Relaxed structures: I-42d ZnGeP2(100) on Fm-3m BaO(100)

1 cell of ZnGeP2(100) on 4 of BaO(100), with [010] along [001]; the film is strained by +3.3% and +1.6% in the plane and −2.2% along its normal. The learned potential PET-MAD placed the film on the substrate, for up to three pairs of terminations. DFT then relaxed up to 6 Å on each side of the interface, with the rest of the substrate held and the rest of the film rigid, and the same atoms of each slab alone.

The interface (28 Ba, 18 Ge, 28 O, 36 P and 18 Zn atoms), relaxed in r2SCAN+rVV10:
128
Lattice="3.9007 3.9007 0 -7.8013 7.8013 0 0 0 56" pbc="T T F"
Ba -0.001 3.9 7.423
Ba 3.9 3.899 7.423
Ba -3.901 7.8 7.423
Ba -0.001 7.8 7.423
O -1.955 5.843 7.561
O 1.946 5.843 7.561
O -5.856 9.743 7.561
O -1.955 9.743 7.561
O -0.007 3.905 10.095
O 3.893 3.905 10.095
O -3.908 7.806 10.095
O -0.007 7.806 10.095
Ba -1.947 1.954 10.153
Ba 1.953 1.954 10.153
Ba -5.848 5.855 10.153
Ba -1.947 5.855 10.153
Ba 0 0 12.933
O -1.95 1.95 12.933
O 1.95 1.95 12.933
Ba -3.901 3.901 12.933
Ba 0 3.901 12.933
O -5.851 5.851 12.933
O -1.95 5.851 12.933
Ba -3.901 7.801 12.933
O 0 0 15.691
Ba -1.95 1.95 15.691
Ba 1.95 1.95 15.691
O -3.901 3.901 15.691
O 0 3.901 15.691
Ba -5.851 5.851 15.691
Ba -1.95 5.851 15.691
O -3.901 7.801 15.691
Ba 0 0 18.449
O -1.95 1.95 18.449
O 1.95 1.95 18.449
Ba -3.901 3.901 18.449
Ba 0 3.901 18.449
O -5.851 5.851 18.449
O -1.95 5.851 18.449
Ba -3.901 7.801 18.449
Ba 1.947 5.835 21.177
Ba -1.962 5.854 21.18
Ba -5.84 9.738 21.191
Ba -1.944 9.722 21.237
O -3.827 3.858 21.275
O -0.048 3.891 21.262
O -7.765 7.809 21.26
O -3.963 7.777 21.259
O 1.938 2.312 23.641
O -1.943 6.124 23.62
Ba -0.004 3.904 23.995
Ba -3.875 11.635 24.005
Ba -3.869 7.755 24.064
Ba -0.064 7.817 24.076
O -1.99 9.73 24.092
O -1.895 1.991 24.385
Zn -5.862 5.862 26.106
Ge 1.931 5.755 26.206
P -0.172 5.788 26.823
P 0.175 1.783 26.905
P -3.721 5.905 26.891
P -4.094 9.708 27.016
Zn -0.031 7.814 28.248
Zn 0.045 3.884 28.301
Ge -3.938 7.712 28.314
Ge -3.865 11.624 28.374
P -1.954 3.849 29.599
P -1.974 7.73 29.616
P 1.979 3.872 29.653
P -5.84 7.747 29.688
Ge -1.939 5.798 30.941
Ge 1.948 5.82 30.955
Zn -5.853 9.712 30.978
Zn -1.939 9.668 30.97
P -0.017 1.881 32.289
P -3.874 5.82 32.291
P 0.006 5.799 32.277
P -3.897 9.703 32.304
Zn 0.009 3.846 33.618
Ge -3.9 7.755 33.615
Zn 0 7.753 33.618
Ge -3.893 11.653 33.617
P 1.977 3.869 34.946
P -5.845 7.749 34.933
P -1.967 7.732 34.944
P -1.946 3.852 34.959
Ge -1.942 5.802 36.273
Ge 1.951 5.804 36.271
Zn -5.851 9.704 36.273
Zn -1.941 9.697 36.274
P -0.017 1.881 37.6
P -3.874 5.82 37.601
P 0.006 5.799 37.588
P -3.897 9.703 37.614
Zn 0.009 3.846 38.929
Ge -3.9 7.755 38.926
Zn 0 7.753 38.929
Ge -3.893 11.653 38.928
P -5.845 7.749 40.243
P -1.946 3.852 40.27
P 1.977 3.869 40.257
P -1.967 7.732 40.255
Ge -1.942 5.802 41.584
Ge 1.951 5.804 41.582
Zn -5.851 9.704 41.584
Zn -1.941 9.697 41.584
P -0.017 1.881 42.91
P -3.874 5.82 42.912
P 0.006 5.799 42.899
P -3.897 9.703 42.925
Zn -0.005 3.838 44.227
Zn -0.034 7.755 44.233
Ge -3.879 11.649 44.245
Ge -3.882 7.761 44.257
P -1.966 3.866 45.514
P 1.969 3.867 45.542
P -5.831 7.746 45.588
P -1.965 7.73 45.592
Ge 1.876 5.84 46.834
Ge -1.994 5.763 46.915
Zn -5.841 9.717 46.933
Zn -5.689 5.775 46.982
P -0.012 5.539 48.225
P -0.123 1.987 48.306
Ge -3.998 11.502 48.335
P -3.769 6.037 48.395
P -3.873 9.407 48.464
Zn 0.018 7.745 48.602

The strained slab of I-42d ZnGeP2(100) alone (18 Ge, 36 P and 18 Zn atoms), relaxed in r2SCAN+rVV10:
72
Lattice="3.9007 3.9007 0 -7.8013 7.8013 0 0 0 38.4" pbc="T T F"
Ge 2.046 5.042 7.509
Zn -1.969 9.728 8.86
P -3.668 5.934 9.044
P -4.186 9.693 9.226
P 0.98 5.785 9.386
P -0.697 1.857 9.452
Zn -3.833 4.068 10.53
Ge -3.963 7.702 10.54
Zn 0.077 3.882 10.628
Ge -3.982 11.563 10.66
P -1.956 7.718 11.844
P -1.925 3.913 11.93
P -5.889 7.732 11.921
P 1.951 3.791 12.041
Zn -1.948 9.659 13.232
Ge -1.942 5.841 13.257
Ge 1.943 5.817 13.254
Zn -5.865 9.621 13.312
P -0.024 1.882 14.591
P -3.881 5.821 14.593
P -0.001 5.8 14.579
P -3.903 9.705 14.606
Zn 0.003 3.847 15.921
Ge -3.906 7.756 15.918
Zn -0.007 7.755 15.92
Ge -3.899 11.654 15.919
P 1.97 3.871 17.248
P -1.974 7.733 17.247
P -5.852 7.751 17.235
P -1.953 3.854 17.261
Ge -1.949 5.803 18.575
Ge 1.945 5.806 18.573
Zn -5.858 9.705 18.576
Zn -1.948 9.698 18.576
P -0.024 1.882 19.902
P -3.881 5.821 19.904
P -0.001 5.8 19.89
P -3.903 9.705 19.917
Zn 0.003 3.847 21.231
Ge -3.906 7.756 21.228
Zn -0.007 7.755 21.231
Ge -3.899 11.654 21.23
P -5.852 7.751 22.546
P -1.953 3.854 22.572
P 1.97 3.871 22.559
P -1.974 7.733 22.557
Ge -1.949 5.803 23.886
Ge 1.945 5.806 23.884
Zn -5.858 9.705 23.886
Zn -1.948 9.698 23.887
P -0.024 1.882 25.213
P -3.881 5.821 25.214
P -0.001 5.8 25.201
P -3.903 9.705 25.227
Zn -0.011 3.839 26.529
Zn -0.041 7.756 26.535
Ge -3.885 11.65 26.548
Ge -3.889 7.762 26.559
P -1.973 3.868 27.816
P 1.962 3.868 27.844
P -5.838 7.748 27.89
P -1.972 7.731 27.894
Ge 1.869 5.841 29.136
Ge -2 5.764 29.218
Zn -5.848 9.718 29.235
Zn -5.695 5.776 29.284
P -0.019 5.54 30.528
P -0.129 1.988 30.608
Ge -4.004 11.503 30.637
P -3.776 6.038 30.697
P -3.879 9.409 30.766
Zn 0.012 7.747 30.904

The interface (28 Ba, 18 Ge, 28 O, 36 P and 18 Zn atoms), relaxed in r2SCAN+rVV10:
128
Lattice="3.9007 3.9007 0 -7.8013 7.8013 0 0 0 56" pbc="T T F"
Ba -0.001 3.9 6.976
Ba 3.9 3.899 6.976
Ba -3.901 7.8 6.976
Ba -0.001 7.8 6.976
O -1.955 5.843 7.114
O 1.946 5.843 7.114
O -5.856 9.743 7.114
O -1.955 9.743 7.114
O -0.007 3.905 9.648
O 3.893 3.905 9.648
O -3.908 7.806 9.648
O -0.007 7.806 9.648
Ba -1.947 1.954 9.706
Ba 1.953 1.954 9.706
Ba -5.848 5.855 9.706
Ba -1.947 5.855 9.706
Ba 0 0 12.486
O -1.95 1.95 12.486
O 1.95 1.95 12.486
Ba -3.901 3.901 12.486
Ba 0 3.901 12.486
O -5.851 5.851 12.486
O -1.95 5.851 12.486
Ba -3.901 7.801 12.486
O 0 0 15.244
Ba -1.95 1.95 15.244
Ba 1.95 1.95 15.244
O -3.901 3.901 15.244
O 0 3.901 15.244
Ba -5.851 5.851 15.244
Ba -1.95 5.851 15.244
O -3.901 7.801 15.244
Ba 0 0 18.002
O -1.95 1.95 18.002
O 1.95 1.95 18.002
Ba -3.901 3.901 18.002
Ba 0 3.901 18.002
O -5.851 5.851 18.002
O -1.95 5.851 18.002
Ba -3.901 7.801 18.002
Ba 1.943 1.97 20.697
Ba -1.92 1.969 20.776
O -3.901 3.909 20.827
O 3.838 3.929 20.756
O -0.003 3.968 20.815
Ba -5.884 5.896 20.757
Ba -1.949 5.851 20.784
O -3.856 7.76 20.859
O -5.939 9.611 23.176
O -2.032 9.734 23.313
O -1.925 2.187 23.445
Ba 0.228 3.78 23.625
O -1.786 5.751 23.628
Ba -0.185 7.883 23.572
Ba -4.073 7.986 23.581
Ba -7.683 7.75 23.698
P -1.921 1.977 25.15
P -2.36 5.891 25.194
Ge 2.063 2.927 26.356
Ge -1.709 3.961 26.449
Zn -1.661 7.425 26.797
Zn -5.793 8.367 27.088
P 0.228 3.696 27.75
P -3.896 11.36 27.764
P -3.585 3.808 27.866
P -3.715 7.609 27.916
Zn 0.124 1.738 29.092
Zn 0.255 5.613 29.121
Ge -3.661 9.583 29.226
Ge -3.696 5.668 29.258
P -1.718 5.63 30.501
P 2.152 5.636 30.527
P -5.661 9.554 30.481
P -5.636 5.639 30.55
Ge -1.744 3.688 31.843
Ge 2.15 3.691 31.841
Zn -5.653 7.59 31.843
Zn -1.743 7.583 31.844
P -3.676 3.706 33.172
P 0.204 3.685 33.158
P -3.699 7.59 33.185
P -3.72 11.469 33.17
Zn 0.207 1.732 34.499
Ge -3.702 5.641 34.496
Zn 0.198 5.64 34.499
Ge -3.695 9.539 34.498
P -1.769 5.618 35.825
P 2.152 5.639 35.84
P -1.746 9.536 35.813
P -5.627 9.557 35.827
Ge -1.744 3.688 37.153
Ge 2.15 3.691 37.152
Zn -5.653 7.59 37.154
Zn -1.743 7.583 37.154
P -3.676 3.706 38.482
P 0.204 3.685 38.469
P -3.699 7.59 38.495
P -3.72 11.469 38.48
Zn 0.207 1.732 39.81
Ge -3.702 5.641 39.807
Zn 0.198 5.64 39.809
Ge -3.695 9.539 39.809
P -1.769 5.618 41.136
P -1.746 9.536 41.124
P -5.627 9.557 41.138
P 2.152 5.639 41.151
Ge -1.744 3.688 42.464
Ge 2.15 3.691 42.462
Zn -5.653 7.59 42.465
Zn -1.743 7.583 42.465
P -3.718 3.731 43.797
P 0.218 3.72 43.753
P -3.711 7.571 43.817
P -3.694 11.385 43.801
Zn 0.305 1.741 44.98
Zn 0.152 5.664 45.128
Ge -3.764 5.655 45.155
Ge -3.73 9.447 45.2
P -1.634 1.794 46.2
P -1.87 5.536 46.485
P -5.668 9.676 46.505
P -1.788 9.512 46.602
Zn -6.599 7.729 47.449
Zn -1.139 7.401 47.632
Ge -1.54 3.557 47.739
Ge 2.546 3.934 47.705
P 0.525 4.427 49.05
P 0.527 6.668 49.123

The strained slab of I-42d ZnGeP2(100) alone (18 Ge, 36 P and 18 Zn atoms), relaxed in r2SCAN+rVV10:
72
Lattice="3.9007 3.9007 0 -7.8013 7.8013 0 0 0 38.4" pbc="T T F"
P -0.786 5.901 7.239
P 1.469 5.91 7.306
Ge -1.584 4.071 8.619
Ge 1.967 3.879 8.653
Zn -1.519 7.55 8.743
Zn -5.73 9.108 8.902
P -3.621 8.204 9.742
P 0.124 0.377 9.835
P -3.547 4.366 9.887
P 0.195 4.141 10.136
Zn 0.229 6.24 11.217
Ge -3.671 6.28 11.187
Ge -3.55 10.148 11.153
Zn 0.247 2.193 11.362
P 2.306 2.312 12.543
P -5.578 6.227 12.533
P -1.739 6.231 12.547
P -1.734 2.3 12.595
Ge -1.697 4.264 13.887
Ge 2.197 4.267 13.885
Zn -5.606 8.166 13.887
Zn -1.696 8.159 13.888
P 0.228 0.343 15.214
P -3.629 4.282 15.216
P 0.251 4.261 15.202
P -3.651 8.166 15.229
Zn 0.254 2.308 16.543
Ge -3.654 6.217 16.54
Zn 0.245 6.216 16.543
Ge -3.647 10.115 16.542
P -1.701 2.315 17.884
P 2.222 2.332 17.871
P -5.6 6.212 17.858
P -1.722 6.194 17.869
Ge -1.697 4.264 19.198
Ge 2.197 4.267 19.196
Zn -5.606 8.166 19.198
Zn -1.696 8.159 19.199
P 0.228 0.343 20.525
P -3.629 4.282 20.526
P 0.251 4.261 20.513
P -3.651 8.166 20.539
Zn 0.254 2.308 21.854
Ge -3.654 6.217 21.851
Zn 0.245 6.216 21.854
Ge -3.647 10.115 21.853
P -1.701 2.315 23.195
P 2.222 2.332 23.182
P -5.6 6.212 23.168
P -1.722 6.194 23.18
Ge -1.697 4.264 24.508
Ge 2.197 4.267 24.506
Zn -5.606 8.166 24.509
Zn -1.696 8.159 24.509
P 0.254 0.259 25.845
P -3.67 4.306 25.841
P 0.265 4.296 25.797
P -3.664 8.147 25.861
Zn 0.353 2.317 27.024
Ge -3.716 6.231 27.199
Zn 0.199 6.24 27.172
Ge -3.683 10.023 27.245
P -1.587 2.37 28.244
P 2.18 2.451 28.549
P -1.823 6.112 28.529
P -5.641 6.188 28.646
Zn -6.552 8.305 29.493
Ge 2.593 4.51 29.749
Zn -1.092 7.977 29.676
Ge -1.493 4.133 29.783
P 0.573 5.003 31.094
P -3.326 3.343 31.167
